Relaxed surfaces of AlF3 (P-1)

Miller indices refer to the conventional cell with roughly a = 4.8 Å, b = 5.0 Å, c = 29.0 Å, alpha = 88.6°, beta = 86.5°, gamma = 90.5°. A slab's termination, or an adsorbate's site, needn't be the most stable one. Unless it was free, the lattice is the bulk crystal's, which may come from another functional.

A (001) slab (32 Al and 96 F atoms), relaxed in r2SCAN:
128
Lattice="5.026 0 0 0.0839 9.648 0 0 0 42.9352" pbc="T T F"
F 3.26 3.455 7.031
F 3.273 8.231 7.062
F 4.873 0.866 7.775
F 4.948 5.709 7.816
Al 4.001 4.409 8.122
Al 4.026 9.213 8.12
F 2.702 0.088 9.268
F 4.942 3.454 9.266
F 2.751 4.916 9.265
F 4.986 8.286 9.271
F 1.582 1.995 10.612
F 1.624 6.82 10.612
F 4.102 1.562 10.73
F 4.144 6.388 10.731
Al 2.623 0.583 11.009
Al 0.13 2.985 10.998
Al 2.665 5.408 11.007
Al 0.172 7.81 11.001
F 1.192 4.415 11.264
F 1.234 9.239 11.271
F 3.7 3.978 11.404
F 3.741 8.802 11.407
F 2.658 1.051 12.749
F 0.262 2.554 12.746
F 2.699 5.873 12.748
F 0.304 7.376 12.747
F 4.297 4.447 14.147
F 4.339 9.271 14.147
F 1.782 3.991 14.185
F 1.824 8.815 14.185
Al 2.787 0.601 14.492
Al 0.299 3.013 14.49
Al 2.829 5.425 14.491
Al 0.341 7.837 14.491
F 1.321 1.58 14.843
F 3.839 2.035 14.79
F 1.363 6.404 14.844
F 3.88 6.859 14.79
F 2.891 0.156 16.236
F 0.36 3.469 16.235
F 2.933 4.98 16.235
F 0.402 8.293 16.235
F 1.93 2.044 17.64
F 1.972 6.868 17.64
F 4.44 1.588 17.667
F 4.482 6.412 17.667
Al 2.955 0.61 17.98
Al 0.462 3.022 17.979
Al 2.997 5.434 17.98
Al 0.504 7.846 17.979
F 4.021 4 18.32
F 1.512 4.456 18.29
F 4.063 8.824 18.32
F 1.554 9.28 18.29
F 3.024 1.064 19.724
F 0.56 2.574 19.723
F 3.066 5.888 19.724
F 0.602 7.398 19.723
F 4.63 4.461 21.129
F 4.672 9.285 21.129
F 2.113 4.005 21.155
F 2.155 8.829 21.155
Al 3.121 0.615 21.468
Al 0.629 3.027 21.467
Al 3.163 5.439 21.468
Al 0.671 7.851 21.468
F 1.653 1.594 21.806
F 4.17 2.049 21.78
F 1.695 6.417 21.806
F 4.212 6.873 21.78
F 3.218 0.167 23.211
F 0.697 3.481 23.212
F 3.26 4.991 23.212
F 0.739 8.305 23.212
F 4.771 1.599 24.645
F 2.262 2.055 24.615
F 4.813 6.423 24.645
F 2.304 6.879 24.615
Al 3.286 0.621 24.955
Al 0.795 3.033 24.956
Al 3.328 5.445 24.956
Al 0.837 7.857 24.956
F 4.353 4.011 25.295
F 1.844 4.467 25.268
F 4.395 8.835 25.295
F 1.885 9.291 25.268
F 3.35 1.075 26.7
F 0.897 2.585 26.7
F 3.392 5.899 26.7
F 0.939 7.409 26.7
F 2.445 4.02 28.145
F 4.962 4.475 28.091
F 2.487 8.843 28.145
F 5.004 9.299 28.092
Al 3.454 0.629 28.443
Al 0.958 3.042 28.444
Al 3.497 5.453 28.444
Al 1 7.866 28.445
F 1.986 1.608 28.788
F 4.501 2.064 28.75
F 2.028 6.432 28.789
F 4.543 6.888 28.75
F 3.583 0.18 30.186
F 0.995 3.503 30.188
F 3.626 5.006 30.187
F 1.037 8.325 30.19
F 2.584 2.077 31.528
F 2.625 6.9 31.532
F 0.065 1.64 31.664
F 0.107 6.464 31.671
Al 3.618 0.648 31.926
Al 1.127 3.069 31.935
Al 3.66 5.471 31.928
Al 1.169 7.894 31.937
F 2.181 4.491 32.204
F 2.223 9.317 32.205
F 4.701 4.059 32.323
F 4.743 8.884 32.323
F 3.539 1.143 33.667
F 1.34 2.593 33.665
F 3.575 5.963 33.671
F 1.384 7.425 33.669
Al 2.299 1.666 34.815
Al 2.324 6.47 34.814
F 1.378 5.17 35.119
F 1.369 0.365 35.161
F 3.052 2.647 35.874
F 3.065 7.424 35.904

A (111) slab (80 Al and 240 F atoms), relaxed in r2SCAN with the first 73 atoms held:
320
Lattice="6.9968 0 0 2.5426 29.0685 0 0 0 33.0446" pbc="T T F"
F 3.376 24.312 14.439
F 6.239 24.988 14.504
F 7.676 11.219 14.719
F 7.158 13.59 14.793
F 6.998 27.788 14.76
F 2.864 28.461 14.826
F 6.641 15.962 14.867
F 1.08 2.192 15.081
F 3.944 2.869 15.147
F 8.113 17.939 15.315
F 3.237 19.355 15.341
F 4.702 5.647 15.401
F 0.575 6.35 15.468
Al 2.859 17.601 15.575
Al 6.359 17.619 15.559
F 4.752 21.397 15.586
F 1.307 9.011 15.708
F 6.867 22.829 15.699
F 4.282 9.901 15.789
F 4.615 17.277 15.81
Al 3.003 21.068 15.877
Al 6.502 21.074 15.883
F 8.377 24.875 15.905
Al 7.665 12.403 16.037
F 4.604 14.449 15.996
F 2.499 15.869 15.97
F 3.493 26.302 16.026
F 6.133 19.318 16.104
F 8.252 20.737 16.172
Al 3.13 24.544 16.201
Al 6.628 24.545 16.201
F 5.002 28.351 16.226
F 4.572 0.709 16.347
F 2.767 22.785 16.381
F 6.081 2.759 16.548
F 1.982 13.486 16.522
F 4.88 24.212 16.496
Al 3.253 28.02 16.522
Al 6.751 28.02 16.522
F 1.197 4.186 16.664
F 6.388 26.262 16.697
Al 0.834 2.428 16.843
Al 4.332 2.426 16.844
F 8.501 27.688 16.818
F 2.709 6.234 16.873
F 4.827 7.653 16.94
F 0.471 0.669 17.018
F 6.357 12.522 17.048
Al 3.295 14.568 17.007
F 2.584 2.096 17.139
F 1.464 11.102 17.075
Al 0.96 5.903 17.168
Al 4.458 5.897 17.161
F 6.346 9.694 17.235
F 4.093 4.142 17.345
F 6.679 17.07 17.255
F 2.656 17.96 17.337
F 6.208 5.574 17.459
Al 1.105 9.37 17.469
Al 4.601 9.352 17.486
F 3.388 20.621 17.577
F 6.258 21.324 17.644
F 0.727 7.616 17.703
F 2.847 9.033 17.73
F 7.016 24.102 17.898
F 2.883 24.779 17.963
F 4.32 11.009 18.178
F 3.642 27.578 18.219
F 3.802 13.381 18.252
F 3.284 15.752 18.326
F 6.505 28.252 18.284
F 4.721 1.983 18.54
F 0.588 2.659 18.606
F 6.491 21.285 7.11
F 5.956 17.105 7.308
F 3.132 24.696 7.472
F 6.757 28.216 7.769
F 0.84 2.587 8.086
F 6.836 12.87 8.055
F 4.535 6.084 8.444
F 7.876 18.254 8.364
F 2.831 19.797 8.376
F 4.391 21.749 8.562
Al 6.063 18.003 8.676
Al 6.226 21.527 8.737
F 6.492 23.337 8.684
F 4.237 17.868 8.92
Al 2.515 18.093 8.914
F 8.052 25.262 8.915
F 3.855 10.447 9.04
F 5.905 19.708 9.007
F 3.149 26.801 9.008
F 2.299 16.337 9.095
F 8.022 21.255 9.134
Al 2.76 21.467 9.109
Al 2.87 24.987 9.092
F 4.683 28.748 9.237
F 4.236 1.21 9.339
F 4.479 15.015 9.41
F 2.526 23.172 9.407
Al 6.4 24.943 9.414
Al 6.499 28.461 9.396
F 4.656 24.733 9.5
F 5.771 3.149 9.556
F 0.858 4.665 9.624
Al 7.322 12.856 9.603
Al 0.584 2.836 9.713
F 6.148 26.657 9.682
Al 3.036 28.401 9.733
F 2.398 6.608 9.846
F 1.647 14.007 9.753
F 8.288 28.199 9.798
F 1.16 11.328 9.936
F 0.234 1.05 10.021
F 2.375 2.612 10.114
Al 4.122 2.811 10.054
Al 4.229 6.334 10.067
F 4.487 8.108 10.053
Al 3.046 15.01 10.228
F 3.869 4.53 10.329
Al 0.756 6.252 10.324
F 7.471 8.059 10.289
F 6.075 10.109 10.322
F 6.372 17.44 10.326
F 6.025 6.087 10.5
Al 4.236 9.814 10.535
F 2.246 18.489 10.564
F 6.006 21.686 10.594
Al 7.75 9.77 10.707
F 3.142 20.955 10.716
F 2.445 9.398 10.9
F 6.303 12.987 10.895
F 6.795 24.466 11.025
F 2.648 25.168 10.951
F 3.421 27.931 11.349
F 6.283 28.628 11.266
F 3.962 11.446 11.381
F 3.462 13.814 11.459
F 2.914 16.226 11.481
F 0.375 3.038 11.579
F 4.506 2.348 11.672
F 4.427 18.156 11.837
F 6.561 19.539 11.829
F 3.971 6.473 11.923
F 1.133 5.909 11.966
Al 6.17 17.797 12.146
F 8.122 21.573 12.073
F 4.652 9.266 12.243
Al 2.679 17.852 12.215
F 3.227 23.024 12.21
F 7.551 10.124 12.391
F 7.928 17.505 12.412
Al 6.362 21.265 12.355
F 4.759 25.059 12.422
F 7.913 14.683 12.547
F 5.812 16.081 12.508
Al 2.864 21.289 12.482
F 6.862 26.49 12.55
Al 3.999 12.608 12.698
F 4.619 20.953 12.69
Al 3.003 24.751 12.703
F 8.387 28.533 12.742
F 2.49 19.541 12.753
Al 6.503 24.739 12.78
F 0.947 0.897 12.869
F 6.136 22.975 12.873
F 8.259 24.412 13.027
Al 6.631 28.219 13.018
F 2.472 2.937 13.064
Al 3.133 28.214 13.101
F 4.565 4.372 13.203
F 5.217 13.767 13.229
F 2.765 26.453 13.223
Al 0.718 2.624 13.336
F 4.889 27.892 13.347
Al 4.216 2.62 13.424
F 6.085 6.421 13.391
F 3.854 0.858 13.537
F 1.161 7.878 13.457
Al 6.617 14.768 13.587
F 5.974 2.305 13.667
Al 0.831 6.11 13.738
Al 4.328 6.102 13.671
F 4.829 11.323 13.69
F 2.65 12.69 13.656
F 0.484 4.346 13.822
F 2.686 9.894 13.767
F 3.054 17.252 13.821
F 5.971 18.185 13.876
F 2.579 5.792 13.989
Al 4.452 9.578 14.02
Al 0.949 9.564 14.085
F 6.743 20.839 14.078
F 4.084 7.813 14.19
F 2.608 21.575 14.195
F 6.194 9.221 14.287
F 4.759 17.747 18.725
F 1.339 5.409 18.836
F 6.864 19.155 18.826
F 4.201 6.099 18.929
Al 3.011 17.403 19.009
F 8.373 21.185 19.038
F 4.977 8.77 19.134
Al 6.493 17.377 19.069
F 0.888 9.72 19.21
F 8.264 17.074 19.246
F 3.465 22.623 19.22
F 1.282 14.282 19.281
F 6.137 15.632 19.331
Al 3.12 20.853 19.337
Al 6.631 20.845 19.402
F 4.98 24.658 19.368
Al 4.346 12.198 19.514
F 7.093 26.109 19.501
F 2.782 19.105 19.558
F 4.866 20.553 19.639
Al 6.736 24.34 19.643
Al 3.244 24.334 19.739
F 8.608 28.135 19.687
F 1.179 0.515 19.829
F 5.81 13.162 19.756
F 6.389 22.595 19.829
F 2.687 2.539 20.006
F 8.482 24.036 19.977
Al 3.365 27.822 19.964
Al 6.868 27.811 20.051
F 4.801 3.977 20.156
F 3.013 26.069 20.165
Al 4.442 2.224 20.284
F 6.312 5.991 20.314
F 1.432 7.439 20.306
F 2.904 12.158 20.32
F 5.109 27.502 20.295
Al 0.948 2.223 20.373
Al 7.01 14.338 20.358
F 4.088 0.472 20.48
F 5.11 10.854 20.524
F 6.187 1.901 20.616
Al 1.068 5.699 20.576
F 2.979 9.44 20.568
Al 4.569 5.682 20.696
F 3.394 16.882 20.659
F 0.712 3.948 20.814
F 6.293 17.718 20.789
F 2.801 5.37 20.935
Al 4.735 9.134 20.889
Al 1.243 9.153 20.868
F 4.343 7.388 21.11
F 6.986 20.486 21.112
F 2.809 21.042 21.091
F 6.496 8.807 21.158
F 6.441 24.629 21.379
F 3.583 23.934 21.472
F 1 10.764 21.643
F 7.711 13.207 21.582
F 6.868 15.482 21.662
F 3.067 28.087 21.704
F 7.213 27.423 21.785
F 4.137 2.485 22.021
F 1.292 1.826 22.107
F 4.869 13.058 22.081
F 8.447 17.562 22.081
F 0.763 6.012 22.323
F 4.904 5.302 22.43
Al 3.14 17.061 22.42
F 1.671 8.526 22.511
Al 6.691 17.138 22.543
F 4.904 20.827 22.508
F 4.456 9.35 22.618
F 4.884 16.903 22.68
Al 3.179 20.639 22.744
F 7.029 22.437 22.671
F 3.397 18.865 22.81
Al 1.122 12.06 22.871
F 8.566 24.316 22.936
F 6.461 18.872 23.005
Al 6.69 20.621 22.996
Al 6.816 24.142 23.006
F 2.744 15.605 23.083
F 3.668 25.905 23.065
F 8.511 20.4 23.217
F 5.188 27.81 23.234
F 2.708 12.603 23.276
Al 3.441 27.629 23.338
F 4.733 0.329 23.405
F 3.121 22.268 23.408
Al 3.353 24.091 23.367
F 6.261 2.221 23.55
F 5.166 23.838 23.511
Al 4.513 2.067 23.662
F 1.326 3.824 23.699
F 6.628 12.325 23.694
Al 4.623 12.643 23.692
F 6.726 25.758 23.696
Al 6.968 27.584 23.678
F 8.783 27.322 23.83
F 2.843 5.735 23.874
F 0.808 0.173 24.027
Al 1.042 2.007 23.994
Al 1.113 5.554 23.964
F 4.887 7.322 24.014
F 6.596 9.178 23.981
F 7.081 16.546 24.039
F 1.473 10.684 24.078
F 2.856 1.759 24.155
Al 1.316 8.932 24.166
F 4.431 3.685 24.32
Al 4.642 5.555 24.321
F 4.541 10.987 24.304
Al 4.778 9.121 24.438
F 6.474 5.297 24.492
F 6.353 20.96 24.595
F 1.04 7.225 24.67
F 2.956 8.86 24.742
F 4.597 13.7 24.93
F 3.077 24.338 24.987
F 6.68 27.796 25.301
F 0.753 2.229 25.615
F 4.322 5.657 25.945
F 5.177 9.089 26.044

A (1-10) slab (48 Al and 144 F atoms), relaxed in r2SCAN with the first 71 atoms held:
192
Lattice="6.9363 0 0 1.671 29.0286 0 0 0 25.8256" pbc="T T F"
F 6.522 3.956 10.919
F 3.683 3.331 10.963
F 2.938 0.472 11.144
F 2.355 14.674 11.166
F 1.771 28.875 11.188
F 5.124 25.392 11.412
F 7.962 26.017 11.369
F 1.537 21.909 11.64
F 4.38 22.531 11.596
F 3.029 12.346 11.782
F 7.782 19.068 11.837
F 4.847 18.439 11.878
F 6.566 8.901 12.026
F 1.785 10.18 11.954
F 5.204 15.629 11.989
F 5.146 6.809 12.157
Al 6.998 10.636 12.217
Al 3.512 10.653 12.214
F 3.026 5.429 12.261
F 1.563 3.346 12.381
F 6.384 1.945 12.485
Al 3.415 7.181 12.46
Al 6.877 7.174 12.461
F 5.259 11.089 12.452
F 7.576 12.341 12.471
Al 1.882 13.604 12.494
F 6.587 28.894 12.605
Al 3.296 3.697 12.688
Al 6.765 3.695 12.688
F 3.836 8.929 12.658
F 4.471 27.49 12.71
F 1.677 7.533 12.764
F 3.004 25.41 12.831
Al 3.181 0.213 12.913
Al 6.65 0.213 12.913
F 7.152 5.445 12.89
F 7.485 14.727 12.913
F 7.819 24.008 12.935
F 5.03 4.044 12.995
F 3.563 1.964 13.115
F 6.357 21.921 13.062
Al 4.738 25.757 13.138
Al 8.205 25.759 13.138
F 1.447 0.56 13.22
F 4.198 20.525 13.168
Al 6.151 15.85 13.331
F 1.65 27.509 13.34
F 7.394 17.113 13.355
F 2.775 18.365 13.374
Al 4.619 22.273 13.365
Al 8.093 22.28 13.365
F 6.47 26.108 13.445
Al 4.522 18.801 13.612
Al 7.973 18.818 13.608
F 5.008 24.025 13.565
F 2.888 22.645 13.669
F 2.83 13.825 13.836
F 1.468 20.553 13.799
F 3.187 11.015 13.948
F 6.249 19.274 13.871
F 7.188 10.386 13.989
F 5.005 17.108 14.043
F 3.653 6.923 14.229
F 6.497 7.545 14.186
F 2.91 4.062 14.413
F 7.008 3.437 14.457
F 6.263 0.578 14.638
F 5.679 14.78 14.66
F 5.096 28.982 14.682
F 1.512 25.498 14.906
F 4.351 26.123 14.863
F 3.598 10.731 6.938
F 6.811 7.32 7.197
F 3.218 3.836 7.432
F 5.704 14.334 7.441
F 6.567 0.301 7.641
F 4.657 25.841 7.875
F 6.782 12.015 8.132
F 7.954 22.304 8.14
F 2.196 15.469 8.346
F 3.376 8.647 8.47
F 5.529 9.929 8.491
F 1.93 6.629 8.634
Al 3.77 10.471 8.567
F 6.776 5.179 8.668
F 5.277 3.19 8.841
Al 7.077 7.008 8.81
Al 7.168 10.474 8.841
Al 5.652 13.409 8.799
F 3.201 1.708 8.913
F 1.957 10.821 8.874
Al 3.489 3.533 9.05
F 4.396 12.15 8.966
Al 3.562 7.035 9.116
F 8.232 27.24 9.137
F 3.373 28.734 9.058
F 5.296 7.266 9.226
F 0.613 8.771 9.161
Al 6.845 0.038 9.267
Al 6.927 3.548 9.303
F 4.65 23.746 9.336
F 6.721 25.243 9.286
F 3.866 5.314 9.4
Al 3.348 0.07 9.534
F 1.72 3.785 9.454
F 3.11 21.75 9.536
Al 4.934 25.597 9.505
F 0.284 1.825 9.557
F 4.338 14.494 9.619
F 7.926 20.242 9.591
F 5.078 0.299 9.668
F 4.2 16.993 9.664
Al 3.005 15.57 9.766
F 6.449 18.222 9.774
F 5.061 20.308 9.839
Al 1.313 22.106 9.775
Al 8.366 25.612 9.767
F 5.309 27.372 9.787
F 3.162 25.815 9.892
Al 4.755 22.144 9.981
F 1.701 23.874 10.005
F 6.697 13.62 10.099
F 3.005 19.048 10.109
Al 1.235 18.647 10.233
Al 4.734 18.577 10.184
F 6.476 22.282 10.178
F 1.741 16.99 10.313
F 3.849 10.25 10.474
F 6.808 10.915 10.495
F 7.255 6.797 10.698
F 3.142 7.476 10.745
F 4.907 21.994 15.07
F 7.708 22.718 15.072
F 1.161 18.534 15.317
F 4.112 19.234 15.264
F 6.32 12.447 15.456
F 1.293 15.629 15.506
F 1.567 7.178 15.625
Al 6.814 10.818 15.619
F 5.05 10.368 15.653
Al 3.328 10.886 15.669
F 6.371 5.577 15.825
F 4.88 3.662 15.922
Al 3.289 7.306 15.868
F 2.998 9.135 15.986
F 1.605 11.207 16.043
F 1.291 0.147 16.147
F 2.76 2.073 16.059
Al 6.616 3.821 16.078
Al 6.742 7.342 16.086
Al 5.049 13.939 16.105
F 3.677 14.889 16.102
F 7.055 9.202 16.232
F 3.881 12.418 16.2
Al 3.026 0.315 16.311
F 4.944 7.68 16.296
F 7.783 27.613 16.296
Al 3.115 3.829 16.354
F 6.313 25.689 16.366
F 1.33 4.191 16.545
F 3.38 5.704 16.491
F 7.428 20.707 16.488
F 2.75 22.174 16.502
F 4.2 24.109 16.484
Al 8.05 25.848 16.544
Al 6.465 0.342 16.589
F 3.529 17.205 16.631
F 6.732 2.206 16.69
F 5.943 18.551 16.706
Al 4.478 22.324 16.738
F 4.676 0.699 16.771
Al 4.552 25.854 16.819
Al 2.228 16.024 16.872
F 4.823 27.732 16.92
Al 7.9 22.339 17.002
F 2.768 26.238 16.991
F 8.181 24.244 17.133
Al 4.206 18.871 17.189
Al 7.659 19 17.217
F 2.495 19.424 17.216
F 6.108 22.769 17.206
F 4.626 20.729 17.368
F 5.875 13.858 17.507
F 1.131 17.26 17.494
F 7.064 7.142 17.708
F 3.416 3.63 17.978
F 2.202 14.918 18.108
F 6.768 0.156 18.213
F 4.853 25.672 18.442
F 1.349 22.202 18.602
F 4.337 18.419 18.772
F 7.268 19.445 18.758

A (010) slab (48 Al and 144 F atoms), relaxed in r2SCAN with the first 98 atoms held:
192
Lattice="4.8242 0 0 -1.7914 29.0214 0 0 0 30.7392" pbc="T T F"
Al 0.507 18.4 11.502
F 1.014 20.137 11.503
F 3.783 9.821 11.985
F 0.92 6.495 12.061
F 3.778 2.973 12.154
F -0.888 28.53 12.247
F 1.973 25.014 12.34
F 1.355 10.588 12.376
Al 3.25 13.219 12.429
F -0.9 21.548 12.438
F 3.33 7.139 12.51
F 1.362 3.618 12.607
F 1.893 17.949 12.586
F 3.312 0.151 12.7
F 1.62 13.394 12.675
F -0.442 25.656 12.792
F 1.507 22.213 12.886
F -0.504 18.691 12.955
F -0.673 11.94 13.26
Al -0.053 10.24 13.434
Al -0.07 6.769 13.544
F 0.421 8.508 13.543
Al -0.081 3.282 13.636
F 4.292 5.027 13.569
F 0.367 1.537 13.7
F 3.841 14.302 13.73
Al 2.945 28.813 13.73
Al 2.939 25.323 13.823
F 2.49 27.068 13.759
F 2.437 20.096 13.917
Al 2.928 21.836 13.915
F -1.434 23.577 13.891
Al 2.911 18.365 14.026
F 3.531 16.664 14.199
F 3.362 9.913 14.504
F 1.351 6.391 14.574
F 3.3 2.949 14.667
F 1.238 15.21 14.784
F -0.454 28.453 14.759
F 0.965 10.655 14.873
F -0.473 21.465 14.949
F 1.496 24.987 14.853
F 3.758 7.057 15.022
Al -0.392 15.385 15.031
F 0.885 3.591 15.119
F 1.503 18.017 15.083
F 3.746 0.074 15.212
F -0.92 25.631 15.305
F 1.938 22.11 15.398
F -0.925 18.783 15.475
F 1.844 8.467 15.956
Al 2.351 10.204 15.957
Al 2.31 3.231 16.149
F 2.767 4.977 16.124
Al 2.316 6.723 16.052
F 2.959 11.907 16.081
F 1.855 1.485 16.178
F 3.819 14.25 16.242
Al 0.511 28.761 16.242
Al 0.504 25.269 16.335
F 0.959 27.015 16.306
F -0.145 16.593 16.403
Al 0.498 21.777 16.432
F 0.047 23.523 16.36
Al 0.463 18.296 16.527
F 0.97 20.033 16.528
F 3.739 9.717 17.01
F 0.876 6.39 17.086
F 3.734 2.868 17.179
F -0.932 28.426 17.272
F 1.312 10.483 17.401
F 1.929 24.909 17.365
F 3.287 7.035 17.535
Al 3.206 13.115 17.454
F -0.944 21.443 17.463
F 1.318 3.513 17.631
F 1.849 17.845 17.611
F 3.268 0.047 17.725
F 1.576 13.29 17.7
F -0.486 25.551 17.817
F 1.463 22.109 17.911
F -0.548 18.587 17.98
F -0.717 11.836 18.285
Al -0.097 10.135 18.458
F 4.248 4.923 18.593
Al -0.114 6.664 18.569
F 0.377 8.404 18.567
F 0.324 1.432 18.725
Al -0.125 3.177 18.661
F 3.797 14.198 18.754
Al 2.895 25.218 18.848
F 2.447 26.963 18.784
Al 2.902 28.709 18.754
F 2.393 19.992 18.941
Al 2.884 21.731 18.94
F 3.347 23.473 18.915
Al 2.867 18.26 19.05
F 3.487 16.56 19.224
F 0.556 10.644 6.989
F 4.008 7.138 7.13
F 0.702 3.582 7.21
F 3.98 0.089 7.309
F -1.126 25.572 7.391
F 3.548 18.307 7.55
F 2.123 22.131 7.527
Al -0.037 10.684 8.519
Al -0.072 7.075 8.59
Al -0.025 3.518 8.679
F 4.334 5.236 8.719
F 0.444 8.764 8.655
F -0.597 12.281 8.697
F 0.366 1.709 8.828
Al 2.918 29.013 8.775
Al 2.996 25.497 8.87
F 2.519 27.217 8.908
F 2.547 20.179 9.007
Al 2.91 21.997 8.961
F -1.415 23.703 9.026
Al 2.942 18.451 9.056
F 3.359 10.036 9.439
F 1.068 15.138 9.406
F 3.403 16.586 9.374
F 1.425 6.583 9.473
F 3.289 3.105 9.571
F -0.397 28.606 9.666
F 1.491 25.102 9.764
F 1.066 10.859 9.918
F -0.416 21.575 9.868
F 3.771 7.272 10.049
F 1.461 18.098 9.951
F 0.942 3.766 10.135
Al -0.326 15.522 10.137
F 3.742 0.248 10.226
F -0.854 25.778 10.311
F 1.938 22.224 10.405
F -0.872 18.787 10.456
Al 2.413 10.32 10.909
Al 2.336 6.874 11.011
F 1.856 8.596 10.984
Al 2.366 3.381 11.116
F 2.813 5.116 11.103
F 3.032 12.032 11.114
F 1.882 1.622 11.17
F 3.735 14.396 11.155
Al 0.524 28.907 11.212
F 0.086 23.643 11.346
Al 0.562 25.406 11.311
F 1 27.143 11.281
F 0.073 16.646 11.441
Al 0.514 21.907 11.415
F 1.322 6.315 19.561
F 3.37 9.778 19.592
F 3.291 2.796 19.668
F 1.122 15.195 19.692
F -0.509 28.305 19.743
F 1.476 24.834 19.835
F 0.894 10.544 19.894
F -0.518 21.322 19.914
F 3.788 6.923 20.121
Al -0.484 15.282 20.096
F 1.495 17.87 20.118
F 0.815 3.486 20.212
F 1.969 28.99 20.306
F -0.997 25.512 20.4
F 1.945 22.016 20.48
F -1.003 18.692 20.56
Al 2.245 10.151 20.934
F 3.034 11.795 20.912
F 1.824 1.358 21.04
F 2.778 4.847 20.995
Al 2.27 6.563 21.014
Al 2.315 3.092 21.108
F 2.063 8.38 21.052
F 3.316 14.384 21.217
F 0.032 23.403 21.242
F 0.95 26.892 21.151
Al 0.45 28.624 21.189
Al 0.519 25.139 21.287
F -0.217 16.506 21.403
F 0.982 19.936 21.388
Al 0.423 21.641 21.375
Al 0.439 18.197 21.5
F 0.891 13.248 21.677
Al 2.498 13.056 22.039
F 1.343 6.385 22.364
F 1.76 10.47 22.483
F 2.984 2.935 22.598
F -0.287 28.476 22.648
F -0.434 21.473 22.769
F 1.235 24.985 22.756
F 0.979 18.019 23.034
F 3.109 12.958 23.538
